Relaxed surfaces of BaRb6Bi7O21 (R-3)

Miller indices refer to the conventional cell with roughly a = 15.9 Å, c = 7.4 Å. A slab's termination, or an adsorbate's site, needn't be the most stable one. Unless it was free, the lattice is the bulk crystal's, which may come from another functional.

A (21-31) slab (3 Ba, 21 Bi, 63 O and 18 Rb atoms), relaxed in r2SCAN with the first 56 atoms held:
105
Lattice="9.4887 0 0 1.8969 13.2852 0 0 0 28.6468" pbc="T T F"
O 7.637 0.923 12.202
O 0.924 1.843 12.21
Bi 6.637 8.55 12.249
O 7.631 10.413 12.247
O 10.477 11.467 12.194
O 3.733 12.368 12.173
O 6.638 13.269 12.214
Bi 2.862 0.95 12.269
O 3.795 2.847 12.262
Bi 8.54 2.847 12.262
O 6.666 3.852 12.315
Bi 4.728 4.744 12.256
O 9.442 4.771 12.323
O 2.849 5.71 12.31
Bi 0.96 6.652 12.254
O 8.499 7.512 12.331
O 1.856 8.566 12.278
O 4.744 9.49 12.262
Bi 2.85 10.429 12.276
Bi 8.527 12.327 12.27
O 5.754 6.612 12.352
Rb 9.488 0.007 14.393
O 2.839 0.899 14.38
Rb 5.694 1.887 14.381
O 8.509 2.922 14.387
Rb 1.904 3.789 14.378
O 4.854 4.767 14.384
Ba 7.59 5.694 14.384
O 10.326 6.622 14.384
Rb 3.788 7.599 14.39
O 6.672 8.467 14.381
Rb 9.487 9.501 14.387
O 2.853 10.489 14.389
Rb 5.692 11.381 14.375
O 8.539 12.337 14.384
O 6.682 3.876 16.437
O 9.427 4.777 16.417
O 5.739 6.617 16.445
Bi 2.842 0.959 16.492
O 7.549 0.975 16.522
O 0.948 1.899 16.506
O 3.836 2.822 16.49
Bi 8.544 2.838 16.52
Bi 4.732 4.736 16.514
O 2.843 5.678 16.458
Bi 0.964 6.645 16.513
O 8.514 7.537 16.453
O 1.897 8.541 16.506
Bi 6.641 8.541 16.506
Bi 2.83 10.438 16.499
Bi 8.551 12.346 16.498
O 4.768 9.546 16.559
O 7.544 10.465 16.567
O 10.44 11.404 16.554
O 3.856 12.306 16.595
O 6.601 13.206 16.575
O 3.586 6.201 7.64
O 6.677 4.175 7.727
O 4.708 0.077 7.825
O 7.439 10.579 7.849
O 7.505 0.951 7.867
O 0.877 1.747 7.922
O 3.646 2.937 7.863
O 8.722 7.753 7.935
Bi 6.879 8.599 7.946
Bi 2.803 0.936 8.035
Bi 8.556 2.877 7.983
O 9.639 4.727 8.008
Bi 1.006 6.57 7.98
Bi 2.707 10.554 7.965
Bi 4.725 4.609 8.059
O 10.343 11.422 8.058
O 3.746 12.282 8.106
Bi 8.461 12.403 8.067
O 6.58 8.508 9.997
O 2.814 10.364 10.025
O 2.755 0.952 10.111
O 8.529 2.747 10.077
O 4.788 4.807 10.097
O 1.081 6.684 10.057
O 8.585 12.403 10.123
Ba 9.467 0.026 10.17
Rb 5.678 1.899 10.161
Rb 1.874 3.774 10.196
Rb 7.658 5.686 10.166
Rb 9.469 9.496 10.223
Rb 5.686 11.407 10.171
Rb 3.822 7.585 10.254
O 8.57 2.86 18.537
O 4.739 4.758 18.532
O 10.429 6.645 18.533
O 6.594 8.645 18.541
O 2.944 10.471 18.538
Ba 5.547 11.057 18.539
Rb 0.055 0.074 18.704
Rb 1.837 3.954 18.7
Rb 7.586 5.723 18.669
Rb 3.773 7.505 18.656
Rb 9.556 9.361 18.693
Rb 5.796 2.138 18.76
O 2.899 1.256 18.88
O 8.702 12.584 18.877
O 7.798 12.101 19.685
O 3.037 0.214 19.809
O 4.236 0.141 20.358

A (21-31) slab (3 Ba, 21 Bi, 63 O and 18 Rb atoms), relaxed in r2SCAN with the first 35 atoms held:
105
Lattice="9.4887 0 0 1.8969 13.2852 0 0 0 26.6077" pbc="T T F"
O 6.682 3.876 12.214
O 9.427 4.777 12.194
O 2.843 5.678 12.235
O 5.739 6.617 12.222
O 8.514 7.537 12.23
Bi 2.842 0.959 12.269
O 7.549 0.975 12.299
O 0.948 1.899 12.283
O 3.836 2.822 12.267
Bi 8.544 2.838 12.297
Bi 4.732 4.736 12.291
Bi 0.964 6.645 12.289
O 1.897 8.541 12.283
Bi 6.641 8.541 12.283
O 4.768 9.546 12.336
Bi 2.83 10.438 12.276
O 7.544 10.465 12.344
O 10.44 11.404 12.331
Bi 8.551 12.346 12.275
O 3.856 12.306 12.372
O 6.601 13.206 12.352
Rb 9.481 0.008 14.411
O 2.877 0.876 14.402
Rb 5.691 1.91 14.408
O 8.547 2.898 14.409
Rb 1.897 3.79 14.395
O 4.744 4.746 14.405
Rb 7.59 5.702 14.414
O 0.941 6.594 14.4
Rb 3.796 7.582 14.402
O 6.611 8.616 14.407
Rb 9.495 9.484 14.399
O 2.956 10.461 14.405
Ba 5.692 11.388 14.405
O 8.428 12.316 14.404
O 7.577 0.964 7.93
O 0.962 1.923 7.919
O 3.832 2.824 7.915
O 2.849 5.7 7.924
O 1.853 8.569 7.92
O 4.727 9.459 7.917
O 7.61 10.42 7.923
O 10.432 11.419 7.906
O 3.792 12.337 7.889
O 6.646 13.256 7.897
O 6.689 3.867 8.007
O 9.422 4.779 8.011
O 5.761 6.609 8.008
O 8.49 7.52 8.006
Bi 2.853 0.938 8.07
Bi 8.553 2.823 8.078
Bi 4.728 4.733 8.071
Bi 0.963 6.656 8.071
Bi 6.628 8.565 8.07
Bi 2.839 10.451 8.074
Bi 8.539 12.337 8.079
Rb 0.001 0.005 10.139
O 2.847 0.92 10.143
Rb 5.691 1.886 10.135
Rb 1.908 3.789 10.13
O 4.838 4.773 10.146
Ba 7.592 5.69 10.142
O 10.344 6.623 10.146
Rb 3.784 7.6 10.135
O 6.664 8.461 10.147
Rb 9.486 9.503 10.138
O 2.85 10.462 10.148
Rb 5.692 11.384 10.129
O 8.514 2.931 10.152
O 8.533 12.332 10.151
O 4.781 9.573 16.441
O 7.532 10.469 16.423
Bi 2.849 0.942 16.534
O 7.593 0.953 16.516
O 0.983 1.969 16.524
Bi 8.518 2.84 16.527
O 3.742 2.877 16.532
Bi 4.761 4.757 16.527
O 2.8 5.606 16.538
O 5.653 6.663 16.535
Bi 10.43 6.665 16.523
O 8.541 7.592 16.525
O 1.937 8.513 16.508
Bi 2.832 10.433 16.544
O 10.432 11.37 16.454
O 3.836 12.323 16.453
Bi 8.554 12.336 16.543
O 6.613 13.236 16.464
O 6.643 3.809 16.585
O 9.548 4.714 16.563
Bi 6.645 8.536 16.553
Ba 1.897 3.798 18.447
O 2.806 1.082 18.562
O 8.686 2.887 18.559
O 4.591 4.701 18.558
O 0.993 6.503 18.555
O 6.638 8.573 18.57
O 2.85 10.448 18.562
O 8.536 12.319 18.56
Rb 5.715 1.885 18.697
Rb 7.566 5.708 18.706
Rb 3.801 7.619 18.702
Rb 9.487 9.486 18.699
Rb 5.691 11.398 18.714
Rb 1.893 13.263 18.693

A (10-11) slab (2 Ba, 14 Bi, 42 O and 12 Rb atoms), relaxed in r2SCAN with the first 26 atoms held:
70
Lattice="9.4887 0 0 -3.7952 8.6966 0 0 0 28.7935" pbc="T T F"
Rb -0.007 6.207 12.06
O 4.719 4.18 12.449
O -1.939 8.479 12.543
Bi 2.842 8.504 12.521
O 2.877 6.404 12.905
Rb 0.001 2.07 12.966
Bi 2.846 4.347 13.441
O 7.59 4.347 13.441
O 0.948 8.696 13.441
Rb 5.691 6.624 13.915
O 2.815 2.29 13.977
O 7.631 0.216 14.339
Bi 2.85 0.191 14.361
O 0.973 4.515 14.433
Rb 5.699 2.488 14.822
O -0.942 6.839 14.88
O 3.749 4.708 15.332
Bi -0.965 4.767 15.291
O 0.988 0.497 15.356
Rb 1.897 7.046 15.747
O -0.839 2.695 15.777
Bi 8.527 0.61 16.212
O 3.733 0.714 16.23
O 6.644 4.925 16.245
Ba 1.897 2.897 16.682
O 4.744 7.246 16.682
O 5.386 0.154 7.517
Rb -2.076 5.605 8.161
O 3.557 3.536 8.731
O 1.089 5.659 8.801
O 4.727 2.896 8.905
Bi 0.894 7.657 8.88
Rb 7.626 1.165 9.039
O 5.608 7.556 8.988
O 5.719 3.745 9.389
Bi 0.955 3.485 9.734
O -0.958 7.834 9.656
O 0.946 1.432 10.256
Ba 3.889 5.876 10.279
O -1.026 3.786 10.416
O 2.045 7.975 10.546
Bi -2.888 8.101 10.654
O 6.576 5.956 11.066
Rb 3.733 1.621 11.223
O 1.969 4.057 11.456
Bi 6.703 3.931 11.63
O 4.678 8.204 11.581
O 6.586 1.833 11.836
O 6.649 0.866 17.054
O 0.068 5.043 17.135
Bi 4.742 5.185 17.17
O 4.622 3.109 17.539
Rb -1.887 7.435 17.578
O 2.832 5.263 17.984
O -0.057 1.043 18.089
Bi 4.768 1.006 18.088
O 0.936 7.61 18.322
Rb 7.552 3.28 18.516
O 2.791 1.289 18.886
Bi 0.949 5.632 19.049
O 5.563 5.499 19.134
O 0.928 3.547 19.329
Rb 3.626 7.927 19.609
Bi 0.99 1.404 19.841
O 5.662 1.51 19.796
O -1.02 5.786 19.788
Rb 3.751 3.672 20.42
O -3.05 8.042 20.552
O 1.999 5.957 20.719
Bi 6.731 6.052 20.776

A (40-41) slab (4 Ba, 28 Bi, 84 O and 24 Rb atoms), relaxed in r2SCAN with the first 54 atoms held:
140
Lattice="13.42 0 0 4.0275 12.8013 0 0 0 29.1346" pbc="T T F"
O 14.069 11.01 12.237
Rb 12.088 4.645 12.341
O 5.436 4.681 12.354
O 7.364 11.027 12.389
Bi 12.075 11.687 12.577
Ba 8.051 5.907 12.788
O 14.761 5.907 12.788
O 10.065 12.308 12.788
O 16.775 12.308 12.788
Bi 4.028 0.127 12.999
O 8.738 0.788 13.187
O 10.666 7.134 13.222
Rb 4.015 7.17 13.235
O 2.034 0.804 13.339
Bi 13.41 1.405 13.44
O 6.746 8.339 13.642
O 4.637 2.037 13.733
O 11.425 2.086 13.677
Rb 13.413 8.435 13.686
Bi 9.404 2.659 13.904
O 7.399 3.371 14.082
Rb 9.399 9.715 14.119
O 16.053 9.704 14.127
O 14.174 3.255 14.178
Bi 5.367 3.938 14.345
O 9.979 4.62 14.512
O 3.335 4.504 14.608
Rb 5.362 10.962 14.57
O 12.128 10.973 14.563
Bi 14.75 5.216 14.786
O 6.096 5.839 14.957
O 12.729 5.79 15.012
Rb 14.769 12.242 15.004
O 8.015 12.338 15.048
Bi 10.744 6.47 15.249
O 8.7 7.071 15.351
Rb 6.719 0.706 15.455
O 13.488 0.742 15.468
O 15.416 7.088 15.503
Bi 6.706 7.748 15.691
Ba 2.682 1.968 15.902
O 9.392 1.968 15.902
O 4.696 8.369 15.902
O 11.406 8.369 15.902
Bi 16.107 8.989 16.113
O 5.297 3.195 16.336
Rb 12.066 3.23 16.349
O 7.397 9.65 16.301
O 14.112 9.667 16.452
Bi 12.069 10.267 16.554
O 14.798 4.4 16.756
Rb 8.044 4.496 16.8
O 10.084 10.948 16.791
O 16.716 10.899 16.847
O 11.271 11.563 7.744
Rb 12.2 6.256 8.276
O 5.712 0.723 8.431
O 13.965 12.495 8.408
O 5.46 6.188 8.483
Bi 8.062 0.337 8.628
Rb 8.009 7.449 8.707
O 2.095 1.926 8.839
O 14.627 7.513 8.963
Rb 3.987 8.581 9.041
O 8.257 2.362 9.079
Bi 4.095 1.713 9.158
O 11.256 3.392 9.322
O 10.882 8.524 9.308
Bi 13.47 2.874 9.472
Ba 13.472 9.937 9.647
O 6.699 9.742 9.759
O 4.745 3.437 9.922
Rb 9.375 10.962 9.886
Bi 9.374 3.99 9.969
O 14.05 4.728 10.043
O 7.512 4.863 10.208
O 16.061 10.961 10.21
Bi 5.347 5.415 10.303
O 10.118 5.907 10.375
Rb 5.309 12.201 10.435
O 12.004 12.388 10.574
O 3.373 6.047 10.68
Bi 14.793 6.629 10.772
O 3.926 0.717 10.941
Rb 10.804 0.728 10.923
O 12.752 7.205 11.07
O 6.157 7.154 11.179
Bi 10.761 7.88 11.212
O 13.444 2.046 11.369
Rb 6.701 2.109 11.54
O 8.728 8.358 11.494
O 15.312 8.546 11.49
Bi 6.707 9.143 11.673
O 11.499 9.82 11.792
Rb 2.681 3.433 11.946
O 9.412 3.385 11.918
O 4.687 9.696 11.939
Bi 16.13 10.373 12.143
Bi 8.06 11.549 17.022
Rb 4.059 5.763 17.204
O 10.764 5.806 17.245
O 6.041 12.301 17.166
O 12.867 12.032 17.307
Bi 13.422 0.023 17.464
O 4.54 0.751 17.542
Rb 13.424 7.036 17.6
O 11.401 0.642 17.65
O 6.771 7.12 17.749
Bi 9.349 1.245 17.93
O 7.345 1.781 17.996
O 16.018 8.315 18.115
Rb 9.331 8.43 18.205
O 0.762 1.922 18.291
Bi 5.401 2.5 18.404
O 3.296 3.214 18.586
O 12.125 9.563 18.631
O 10.088 3.125 18.686
Bi 1.348 3.886 18.735
O 6.105 4.414 18.805
Rb 5.396 9.691 18.768
O 8.03 10.926 18.923
Ba 14.907 10.89 19.031
Bi 10.718 5.043 19.142
O 12.662 4.142 19.18
O 3.92 12.158 19.364
Bi 6.663 6.167 19.632
O 9.531 0.372 19.743
O 8.896 5.77 19.681
O 15.126 5.812 19.666
Rb 10.737 12.106 19.811
Rb 2.747 0.427 20.007
O 4.628 6.8 19.969
Bi 2.735 7.583 20.047
O 11.712 6.678 20.055
O 5.264 1.709 20.219
Rb 11.941 1.63 20.44
Bi 12.167 8.603 20.46
O 14.177 8.539 20.578
O 3.25 9.336 20.789
O 11 9.689 21.557

A (13-41) slab (4 Ba, 28 Bi, 84 O and 24 Rb atoms), relaxed in r2SCAN with the first 70 atoms held:
140
Lattice="10.3946 0 0 1.7341 15.2028 0 0 0 30.9737" pbc="T T F"
Rb 8.671 14.424 12.237
O 3.532 14.35 12.302
Bi 1.737 3.94 12.491
O 2.671 11.58 12.506
O 7.706 11.599 12.521
O 1.729 8.644 12.653
Rb 6.93 8.68 12.713
O 0.913 5.871 12.868
O 6.031 5.79 12.97
Bi 1.72 13.436 12.961
Rb 5.191 2.958 13.196
O 10.386 3.007 13.227
O 4.313 0.022 13.447
O 9.56 0.109 13.484
Bi 10.386 7.701 13.458
Ba 5.2 12.44 13.687
O 10.397 12.44 13.687
Bi 8.674 1.977 13.915
O 9.5 9.569 13.889
O 4.353 9.656 13.927
O 8.674 6.671 14.146
Rb 3.474 6.72 14.177
O 2.635 3.888 14.403
Bi 8.679 11.445 14.412
O 7.753 3.807 14.505
Rb 1.735 0.999 14.661
O 6.936 1.034 14.72
Bi 6.928 5.738 14.883
O 2.694 13.282 14.852
O 7.729 13.301 14.868
Rb 1.728 10.457 15.136
O 6.868 10.531 15.072
Bi 5.199 0.002 15.379
O 0.868 7.603 15.379
O 6.066 7.603 15.379
Rb 10.403 4.75 15.622
O 5.263 4.676 15.687
O 4.403 1.906 15.891
O 9.437 1.925 15.906
Bi 5.203 9.468 15.876
O 5.195 14.173 16.038
Rb 10.396 14.208 16.098
Bi 3.452 3.762 16.346
O 4.379 11.399 16.253
O 9.496 11.319 16.355
O 3.457 8.536 16.612
Rb 8.657 8.487 16.581
O 7.778 5.551 16.832
Bi 3.457 13.23 16.844
O 2.631 5.638 16.87
O 1.734 2.766 17.072
Ba 6.931 2.766 17.072
Bi 1.745 7.506 17.3
O 2.571 15.097 17.274
O 7.818 15.184 17.312
O 1.745 12.2 17.532
Rb 6.94 12.249 17.563
Bi 10.411 1.771 17.797
O 6.101 9.417 17.788
O 11.218 9.336 17.891
Rb 5.201 6.527 18.046
O 10.402 6.563 18.106
O 4.426 3.608 18.237
O 9.46 3.627 18.253
Bi 10.394 11.267 18.268
Rb 3.46 0.783 18.522
O 8.599 0.857 18.457
Bi 8.664 5.531 18.765
O 4.334 13.132 18.765
O 9.531 13.132 18.765
O 1.209 3.917 7.401
Bi 10.241 4.24 8.738
O 10.083 8.848 8.826
O 9.737 6.174 9.017
O 8.723 2.984 9.119
Rb 3.399 3.148 9.051
O 4.113 6.01 9.319
O 8.319 12.492 9.575
O 2.505 0.296 9.685
Bi 8.589 7.939 9.703
Rb 3.315 12.666 9.659
Bi 6.869 2.265 10.144
O 7.394 9.602 10.11
O 7.097 6.669 10.209
Ba 1.798 7.175 10.155
O 2.621 9.736 10.181
O 0.941 4.088 10.492
O 6.001 4.052 10.588
Bi 6.932 11.597 10.612
Rb 10.419 1.069 10.695
O 5.184 1.146 10.822
Rb 10.445 10.858 10.91
Bi 5.191 5.961 11.003
O 5.956 13.443 11.107
O 11.37 13.563 11.108
O 5.131 10.907 11.295
Bi 3.456 0.194 11.45
O 9.618 7.786 11.504
O 4.343 7.797 11.61
O 3.38 4.995 11.737
Rb 8.674 4.93 11.817
O 7.872 2.031 11.957
O 2.566 2.097 12.002
Bi 3.475 9.687 11.99
O 8.627 10.297 19.032
Rb 3.397 10.257 19.1
O 2.468 7.383 19.27
O 7.964 7.415 19.265
Bi 8.712 15.005 19.262
Rb 1.748 4.519 19.426
O 6.936 4.538 19.404
O 6.06 1.697 19.615
O 0.796 1.553 19.813
Bi 6.949 9.218 19.763
O 11.141 11.088 20.135
Rb 1.604 13.901 20.079
Bi 5.212 3.55 20.234
O 6.969 14.053 20.21
O 5.298 8.094 20.427
Ba 10.429 8.473 20.462
O 5.944 11.152 20.639
Bi 5.276 13.048 20.554
O 9.498 5.478 20.77
O 3.482 2.414 20.903
O 4.198 5.447 20.919
Rb 8.565 2.518 20.994
Bi 3.459 7.321 21.066
O 9.494 14.934 21.114
O 7.944 9.165 21.506
Rb 8.822 11.982 21.503
Bi 1.793 1.56 21.621
O 4.276 14.431 21.634
O 2.679 8.994 21.711
O 6.062 3.455 22.018
O 1.601 6.532 22.052
Rb 6.958 6.283 22.2
O 0.736 3.275 22.389
Rb 5.502 0.772 22.466
Bi 10.554 5.217 22.517
O 9.248 5.609 23.89
